Relaxed point defects in Ba2BiGa11O20 (Cm)

Each is one defect in a periodic cell, named by the atoms that it adds and removes. Nearby atoms may have rearranged, and its site needn't be the most stable one. Unless it was free, the lattice is the bulk crystal's, which may come from another functional.

Bi in place of one O atom (Ba4Bi3Ga22O39, charge +3), loosely relaxed in r2SCAN:
68
Lattice="6.2566 5.8666 4.8875 -6.2566 5.8666 -4.8875 -3.1632 0 9.733" pbc="T T T"
Bi -3.648 4.842 -2.142
Ga -4.997 7.335 -1.9
O -1.749 5.884 -0.867
Ga -0.917 4.26 -0.394
Ga -0.926 7.508 -0.421
Ba -0.06 0.048 0.078
O -5.844 4.245 1.211
O 1.234 9.623 1.235
O -1.297 4.088 1.386
O -1.121 7.916 1.392
Ba -3.788 6.06 1.48
O 2.385 4.453 1.908
Ga -1.871 2.451 2.041
Ga -2.178 9.451 2.023
Ga 0.275 8.762 2.619
Bi 0.427 5.51 2.68
O -0.551 1.431 2.778
Ga -6.523 4.318 2.936
O -0.854 10.115 3.091
O -3.337 8.653 3.225
O -3.121 2.917 3.362
O -5.876 5.956 3.474
Ga 3.276 4.221 3.664
Ga 3.25 7.378 3.677
O -2.802 5.962 3.872
O 1.87 8.939 3.878
O -0.318 7.58 4.056
O 1.989 2.782 4.152
O -0.539 4.214 4.196
O 1.892 5.846 4.204
Ga -2.167 7.631 4.324
Ga -2.402 4.263 4.447
Ba -1.615 0.036 4.945
Ga 0.643 3.342 5.342
Ga 0.756 8.481 5.41
O 3.639 4.582 5.513
O 3.508 7.367 5.592
Ba -4.826 6.582 5.689
O 0.177 1.728 6.039
O -7.478 7.497 6.09
O -2.518 7.877 6.107
O -2.953 4.199 6.196
Ga 2.276 5.913 6.151
O 0.969 4.499 6.718
O 0.934 7.261 6.744
Ga -3.482 2.555 6.885
Ga -3.3 9.371 6.917
Bi -1.276 5.811 7.679
Ga -0.417 1.658 7.781
O -2.078 10.358 7.792
O -2.22 1.67 7.869
O 2.745 5.836 8.029
O -4.676 8.79 8.097
O -4.765 2.906 8.24
Ga 1.618 4.29 8.589
Ga 1.694 7.477 8.594
O 0.266 2.937 8.978
O -2.259 7.316 9.026
O 0.313 8.847 8.983
O 0.31 5.891 9.124
O -2.241 4.379 9.171
Ga -1.019 8.24 10.082
Ga -1.078 3.315 10.205
O 2.044 4.434 10.485
O 2.101 7.276 10.485
Ga 0.815 5.879 11.018
O -0.634 7.207 11.56
O 1.167 5.82 12.879

Bi in place of one O atom (Ba4Bi3Ga22O39, charge +5), loosely relaxed in r2SCAN:
68
Lattice="6.2566 5.8666 4.8875 -6.2566 5.8666 -4.8875 -3.1632 0 9.733" pbc="T T T"
Bi -3.562 4.503 -1.953
O -1.761 5.966 -0.903
Ga -0.895 7.557 -0.457
Ga -0.875 4.411 -0.413
Ba -7.792 5.844 -0.056
Ba -0.053 11.634 0.191
O -5.806 4.266 1.202
O -1.292 4.076 1.325
O 1.575 9.483 1.315
O -1.071 7.956 1.359
Ba -3.862 6.209 1.506
Ga -1.887 2.436 1.974
O 1.854 3.966 2.106
Ga -2.11 9.501 2.053
Ga 0.301 8.657 2.557
O -0.479 1.514 2.718
Ga 1.192 2.196 2.741
Bi 0.293 5.454 2.672
O -0.604 10.23 2.831
Ga -6.509 4.323 2.942
O -3.105 2.905 3.31
O -3.269 8.728 3.255
O -5.911 5.972 3.505
Ga 3.226 4.146 3.72
Ga 3.149 7.143 3.685
O -2.819 5.939 3.836
O 1.841 8.709 3.907
O -0.414 7.672 4.084
O -0.55 4.144 4.179
O 1.846 5.741 4.192
O 2.013 2.617 4.365
Ga -2.426 4.242 4.419
Ga -2.239 7.593 4.362
Ga 0.581 3.316 5.418
Ga 0.671 8.469 5.439
O 3.603 4.558 5.535
O 3.579 7.29 5.531
Ba -4.895 6.595 5.775
O -0.069 1.763 6.093
Ga 2.261 5.876 6.149
O -7.463 7.379 6.052
O -2.573 7.849 6.141
O -2.869 4.254 6.203
O 0.951 7.238 6.726
O 0.926 4.507 6.753
Ga -3.402 2.655 6.937
Ga -3.294 9.39 6.925
Bi -1.221 5.895 7.613
O -2.061 10.445 7.712
Ga -0.51 1.632 7.853
O -4.947 3.233 8.04
O 2.758 5.826 8.016
O -4.708 8.807 8.068
O -2.292 1.982 8.275
Ga 1.622 4.28 8.588
Ga 1.744 7.487 8.566
O 0.269 2.943 8.991
O -2.236 7.408 8.954
O 0.394 8.866 8.978
O -2.219 4.578 9.203
O 0.347 6.053 9.158
Ga -1.258 3.188 10.004
Ga -0.87 8.045 10.032
O 2.067 4.445 10.462
O 2.292 7.338 10.535
Ga 1.063 5.965 11.003
O -0.539 7.025 11.539
O 1.153 5.687 12.87

Bi in place of one O atom (Ba4Bi3Ga22O39, charge -1), loosely relaxed in r2SCAN:
68
Lattice="6.2566 5.8666 4.8875 -6.2566 5.8666 -4.8875 -3.1632 0 9.733" pbc="T T T"
O -4.519 5.885 -1.585
O -1.654 5.52 -0.782
Ga -0.943 7.198 -0.421
Ga -0.775 4.034 -0.281
O 1.13 2.078 1.056
Ba -3.667 5.709 1.076
O 1.449 9.833 1.147
O -5.942 4.232 1.232
O -1.363 7.543 1.345
O -5.844 7.558 1.27
O -1.267 4.01 1.483
Ga -1.906 9.219 1.927
Ga -1.921 2.406 2.119
Bi 0.263 5.735 2.828
Ga 1.079 1.692 2.868
Ga 1.041 10.067 2.947
Ga -6.561 4.323 2.966
Ga -6.452 7.461 3.021
O -0.759 10.2 2.962
O -0.72 1.637 3.23
O -3.211 8.802 3.223
O -3.282 3.039 3.264
Ga 3.153 4.399 3.64
Ga 3.21 7.507 3.723
O -6.018 5.865 3.81
O -3.02 5.945 3.768
O -0.459 7.454 3.943
O 1.674 3.083 3.981
O 1.912 5.922 4.219
O 1.875 8.919 4.171
Ga -2.32 7.539 4.27
Ga -2.528 4.312 4.406
O -0.68 4.445 4.436
Ba 6.217 5.879 4.874
Ba -1.597 0.034 5.004
Ga 0.539 3.357 5.396
Ga 0.376 8.395 5.361
O 3.642 4.475 5.545
O 3.688 7.27 5.611
O -1.851 8.167 5.938
Ga 2.35 5.905 6.149
O -2.977 4.106 6.172
Ba -5.515 4.999 6.311
O 0.979 4.539 6.74
O 0.943 7.261 6.693
Ga -3.14 9.31 6.683
Ga -3.334 2.441 6.911
Bi -5.243 8.111 7.266
O -2.013 1.465 7.636
Bi -1.215 5.844 7.641
O -2.122 10.271 7.836
O 2.794 5.965 8.002
O -4.624 2.796 8.236
Ga 1.738 4.334 8.557
Ga 1.65 7.495 8.551
O -2.169 4.29 8.942
O 0.324 3.019 8.978
O 0.247 8.82 9
O 0.358 5.939 9.08
O -2.219 7.163 9.151
Ga -1.138 8.264 10.145
Ga -1.022 3.476 10.181
O 2.266 4.657 10.37
O 2.133 7.342 10.442
Ga 0.834 5.956 11.021
O -0.734 4.767 11.445
O -0.465 7.398 11.588
O 1.168 5.91 12.896

Bi in place of one O atom (Ba4Bi3Ga22O39, charge +2, atomic moments summing to 0.7 μB), loosely relaxed in r2SCAN:
68
Lattice="6.2566 5.8666 4.8875 -6.2566 5.8666 -4.8875 -3.1632 0 9.733" pbc="T T T"
Ga -4.981 7.361 -1.972
Bi -3.63 4.951 -1.912
O -1.634 5.958 -0.912
Ga -0.935 4.28 -0.416
Ga -0.852 7.564 -0.413
Ba -0.026 0.044 0.081
O -5.871 4.186 1.196
O 1.253 9.64 1.288
O -1.333 4.114 1.366
O -1.086 7.907 1.406
Ba -3.8 6.036 1.484
Ga -1.865 2.458 2.027
Ga -2.144 9.436 2.044
Ga 0.313 8.744 2.648
Bi 0.401 5.528 2.723
O -0.557 1.47 2.818
Ga -6.518 4.307 2.925
O -0.835 10.082 3.138
O -3.345 8.649 3.214
O -3.132 2.907 3.343
O -5.876 5.955 3.436
Ga 3.277 4.239 3.664
Ga 3.258 7.376 3.688
O -2.906 5.929 3.887
O 1.783 8.671 3.906
O 1.966 2.84 4.09
O -0.428 7.492 4.071
O -0.58 4.234 4.215
O 1.898 5.784 4.215
Ga -2.252 7.586 4.337
Ga -2.45 4.248 4.452
Ba -1.595 0.046 4.947
Ga 0.649 3.353 5.314
Ga 0.689 8.399 5.404
O 3.669 4.556 5.528
O 3.545 7.319 5.607
Ba -4.939 6.593 5.703
O 0.21 1.736 6.02
O -2.581 7.846 6.124
O -2.967 4.179 6.204
Ga 2.304 5.892 6.156
O 0.992 4.49 6.7
O 0.924 7.222 6.764
Ga -3.479 2.534 6.89
Ga -3.308 9.376 6.91
Bi -1.282 5.873 7.669
O -2.192 1.624 7.803
Ga -0.397 1.671 7.758
O -2.072 10.343 7.785
O 2.766 5.822 8.032
O -4.668 8.816 8.107
O -4.7 2.843 8.287
Ga 1.619 4.296 8.573
Ga 1.701 7.462 8.594
O 0.264 2.957 8.952
O -2.189 7.393 9.028
O 0.351 8.869 8.99
O -2.258 4.446 9.134
O 0.322 5.877 9.105
Ga -0.97 8.312 10.133
Ga -1.088 3.411 10.157
O 2.058 4.438 10.472
O 2.118 7.261 10.474
O -1.359 1.763 10.868
Ga 0.812 5.874 11.021
O -0.568 7.209 11.541
O -0.727 4.503 11.606
O 1.185 5.82 12.892

Bi in place of one O atom (Ba4Bi3Ga22O39, charge +4, atomic moments summing to 0.7 μB), loosely relaxed in r2SCAN:
68
Lattice="6.2566 5.8666 4.8875 -6.2566 5.8666 -4.8875 -3.1632 0 9.733" pbc="T T T"
Bi -3.774 4.814 -2.044
O -1.779 5.942 -0.933
Ga -0.963 4.34 -0.424
Ga -0.936 7.538 -0.444
Ba -7.776 5.865 -0.058
Ba -0.119 11.664 0.171
O -5.812 4.246 1.192
O -1.405 4.15 1.341
O 1.358 9.546 1.259
O -1.133 7.915 1.376
Ba -3.805 6.12 1.493
Ga -1.913 2.478 1.974
Ga -2.169 9.458 2.03
O 1.847 3.934 2.067
Ga 0.269 8.687 2.576
O -0.481 1.55 2.662
Bi 0.328 5.464 2.669
Ga 1.211 2.182 2.751
Ga -6.505 4.301 2.922
O -0.718 10.201 2.878
O -3.112 2.921 3.338
O -3.298 8.696 3.267
O -5.842 5.929 3.482
Ga 3.231 7.313 3.642
Ga 3.221 4.2 3.7
O 1.859 8.789 3.835
O -2.779 5.931 3.881
O -0.387 7.649 4.085
O -0.516 4.132 4.174
O 1.876 5.775 4.157
O 2.045 2.641 4.354
Ga -2.213 7.608 4.377
Ga -2.384 4.229 4.457
Ga 0.622 3.316 5.42
Ga 0.752 8.472 5.396
O 3.609 4.575 5.525
O 3.542 7.324 5.542
Ba -4.83 6.518 5.767
O 0 1.745 6.081
Ga 2.268 5.897 6.133
O -7.427 7.304 6.09
O -2.821 4.204 6.241
O -2.557 7.856 6.157
O 0.957 4.505 6.748
O 0.966 7.254 6.718
Ga -3.295 9.39 6.936
Ga -3.391 2.613 6.996
Bi -1.259 5.876 7.682
O -2.056 10.438 7.736
Ga -0.414 1.606 7.844
O 2.772 5.842 8.01
O -4.703 8.829 8.093
O -4.842 3.011 8.164
O -2.186 1.937 8.286
Ga 1.619 4.299 8.602
Ga 1.743 7.48 8.566
O 0.292 2.927 9.01
O -2.263 7.381 9.006
O 0.358 8.83 8.967
O 0.38 5.958 9.142
O -2.28 4.53 9.221
Ga -1.278 3.121 9.968
Ga -0.944 8.164 10.073
O 2.102 4.462 10.472
O 2.316 7.335 10.531
Ga 1.059 5.985 10.988
O -0.525 7.079 11.5
O 1.142 5.726 12.851

Bi in place of one Ba atom (Ba3Bi3Ga22O40, charge +1), loosely relaxed in r2SCAN:
68
Lattice="6.2566 5.8666 4.8875 -6.2566 5.8666 -4.8875 -3.1632 0 9.733" pbc="T T T"
O -4.327 5.866 -1.599
O -1.465 5.867 -0.984
Ga -0.807 4.253 -0.414
Ga -0.807 7.482 -0.414
Ba -7.843 5.866 0.035
Ba -3.608 5.867 0.998
O -5.942 4.186 1.213
O -5.945 7.548 1.213
O -1.286 4.089 1.341
O -1.288 7.644 1.341
Ga -1.835 2.444 2.019
Ga -1.835 9.29 2.019
Ga 1.166 1.614 2.823
Ga 1.167 10.119 2.823
Ga -6.556 4.206 2.923
Ga -6.556 7.528 2.924
Bi 0.192 5.867 2.968
O -0.622 1.632 3.103
O -0.621 10.102 3.101
O -3.171 2.923 3.265
O -3.169 8.814 3.268
Ga 3.31 4.262 3.725
O -3.128 5.868 3.674
Ga 3.311 7.472 3.725
O -6.53 5.867 3.759
O 1.882 2.908 4.01
O 1.883 8.825 4.01
O 1.97 5.867 4.198
O -0.657 4.365 4.344
Bi -9.014 5.867 4.282
O -0.657 7.37 4.345
Ga -2.541 4.273 4.367
Ga -2.541 7.462 4.368
Ga 0.615 3.334 5.31
Ga 0.616 8.4 5.311
O 3.647 4.446 5.599
O 3.65 7.285 5.599
O -3.039 4.169 6.134
Ga 2.387 5.867 6.143
O -3.04 7.564 6.135
Ba -5.362 5.866 6.193
O 0.96 4.491 6.703
O 0.962 7.243 6.703
Ga -3.52 2.543 6.825
Ga -3.52 9.191 6.825
Bi -1.22 5.867 7.647
O -2.185 1.548 7.687
O -2.184 10.186 7.685
O 2.787 5.867 8.01
O -4.707 2.949 8.193
O -4.706 8.786 8.193
Ga 1.71 4.289 8.531
Ga 1.711 7.446 8.531
O 0.371 2.899 8.991
O 0.371 8.834 8.99
O -2.123 4.346 9.055
O 0.36 5.867 9.09
O -2.123 7.388 9.056
Ga -0.958 3.432 10.2
Ga -0.957 8.301 10.201
O 2.17 4.49 10.425
O 2.171 7.243 10.425
O -1.59 1.798 10.755
O -1.589 9.936 10.755
Ga 0.884 5.867 11.034
O -0.417 4.482 11.588
O -0.415 7.253 11.589
O 1.396 5.866 12.958

Bi in place of one Ga atom (Ba4Bi3Ga21O40, charge +2), loosely relaxed in r2SCAN:
68
Lattice="6.2566 5.8666 4.8875 -6.2566 5.8666 -4.8875 -3.1632 0 9.733" pbc="T T T"
Ga -5.018 4.277 -1.983
Ga -5.02 7.458 -1.982
O -4.348 5.867 -1.39
Ga -0.954 4.254 -0.436
Ga -0.954 7.484 -0.436
Ba -7.86 5.868 0.121
Ba -3.817 5.865 1.209
O -1.394 4.186 1.344
O -1.397 7.549 1.343
Ga -1.813 2.55 2.083
Ga -1.813 9.186 2.083
Bi 0.054 5.868 2.812
Ga -6.601 4.263 2.888
Ga -6.602 7.471 2.888
O -0.586 1.561 2.955
O -0.585 10.174 2.954
O -3.166 2.901 3.329
O -3.164 8.838 3.332
O -5.955 5.867 3.477
Ga 3.263 4.232 3.567
Ga 3.266 7.506 3.567
O -2.956 5.868 3.696
O 1.905 2.929 4.043
O 1.905 8.804 4.041
O 1.864 5.866 4.118
O -0.658 4.327 4.256
O -0.659 7.408 4.259
Ga -2.532 4.267 4.441
Ga -2.533 7.469 4.441
Ba -9.371 5.867 4.799
Ga 0.548 3.312 5.248
Ga 0.548 8.425 5.247
O 3.787 4.388 5.547
O 3.789 7.347 5.546
O 0.223 1.712 6.02
O 0.225 10.024 6.02
Ba -5.384 5.867 6.085
Bi 2.407 5.869 6.119
O -3.008 4.162 6.192
O -3.012 7.573 6.191
O 1.017 4.391 6.7
O 1.017 7.345 6.699
Ga -3.448 2.502 6.874
Ga -3.449 9.234 6.874
O -2.158 1.552 7.716
O -2.157 10.184 7.713
Bi -1.496 5.869 7.803
O 2.755 5.868 8.135
O -4.743 2.93 8.161
O -4.742 8.811 8.165
Ga 1.628 4.223 8.642
O -4.535 5.869 8.586
Ga 1.63 7.512 8.641
O 0.294 2.9 8.944
O 0.294 8.832 8.942
O 0.311 5.867 9.05
O -2.251 4.31 9.158
O -2.251 7.427 9.159
Ga -1.016 3.349 10.186
Ga -1.015 8.386 10.186
O 2.087 4.473 10.475
O 2.088 7.262 10.475
O -1.4 1.714 10.879
O -1.398 10.021 10.878
Ga 0.769 5.867 11.001
O -0.584 4.496 11.522
O -0.582 7.239 11.523
O 1.145 5.868 12.902

Bi in place of one Ga atom (Ba4Bi3Ga21O40, charge +1, atomic moments summing to 0.9 μB), loosely relaxed in r2SCAN:
68
Lattice="6.2566 5.8666 4.8875 -6.2566 5.8666 -4.8875 -3.1632 0 9.733" pbc="T T T"
Ga -5.033 4.268 -1.962
Ga -5.033 7.467 -1.963
O -4.348 5.867 -1.399
Ga -0.938 4.252 -0.446
Ga -0.939 7.486 -0.446
Ba -7.884 5.867 0.139
Ba -3.802 5.868 1.19
O -1.375 4.204 1.334
O -1.377 7.532 1.334
Ga -1.798 2.56 2.064
Ga -1.799 9.176 2.063
Bi 0.099 5.868 2.809
Ga -6.597 4.253 2.89
Ga -6.597 7.482 2.89
O -0.597 1.579 2.995
O -0.597 10.155 2.994
O -3.172 2.912 3.298
O -3.172 8.825 3.299
O -5.995 5.867 3.497
Ga 3.274 4.232 3.582
Ga 3.276 7.505 3.582
O -2.974 5.868 3.681
O 1.88 5.867 4.038
O 1.9 2.929 4.068
O 1.9 8.804 4.068
O -0.649 4.327 4.25
O -0.65 7.408 4.252
Ga -2.522 4.268 4.411
Ga -2.523 7.468 4.412
Ba -9.382 5.867 4.795
Ga 0.542 3.323 5.282
Ga 0.542 8.413 5.282
O 3.889 4.327 5.494
O 3.891 7.407 5.494
O 0.233 1.693 6.023
O 0.235 10.042 6.023
Ba -5.402 5.867 6.093
Bi 2.427 5.868 6.131
O -3 4.176 6.163
O -3.003 7.559 6.163
O 0.905 4.373 6.766
O 0.906 7.364 6.767
Ga -3.456 2.527 6.858
Ga -3.457 9.209 6.858
O -2.16 1.574 7.698
O -2.159 10.162 7.696
Bi -1.446 5.869 7.781
O -4.769 2.982 8.11
O -4.768 8.757 8.111
O 2.712 5.867 8.228
Ga 1.618 4.222 8.639
O -4.527 5.869 8.584
Ga 1.62 7.514 8.639
O 0.318 2.855 8.995
O 0.318 8.88 8.995
O -2.235 4.294 9.13
O 0.279 5.868 9.087
O -2.235 7.443 9.132
Ga -1.016 3.348 10.192
Ga -1.015 8.387 10.192
O 2.079 4.462 10.48
O 2.081 7.273 10.48
O -1.436 1.723 10.892
O -1.434 10.012 10.892
Ga 0.768 5.867 11.008
O -0.578 4.486 11.528
O -0.576 7.249 11.529
O 1.169 5.868 12.89
